Relaxed structures: R3m InSe(0001) on R-3m MgAl2Se4(0001)

1 cell of InSe(0001) on 1 of MgAl2Se4(0001), with [11-20] along [1-210]; the film is strained by −3.7% and −3.7% in the plane and +2.5% along its normal. The learned potential PET-MAD placed the film on the substrate, for up to three pairs of terminations. DFT then relaxed up to 6 Å on each side of the interface, with the rest of the substrate held and the rest of the film rigid, and the same atoms of each slab alone.

The strained slab of R3m InSe(0001) alone (6 In and 6 Se atoms), relaxed in r2SCAN+rVV10:
12
Lattice="3.8742 0 0 -1.9371 3.3551 0 0 0 35.84" pbc="T T F"
Se 1.94 1.115 6.542
In -1.934 3.352 7.892
In 1.932 3.344 10.669
Se 1.931 1.111 12.015
Se -0.004 2.231 15.177
In 1.933 1.113 16.527
In 1.931 1.111 19.306
Se -0.006 2.23 20.657
Se 1.933 3.35 23.819
In -0.004 2.231 25.169
In 0 2.236 27.948
Se -1.936 3.353 29.298
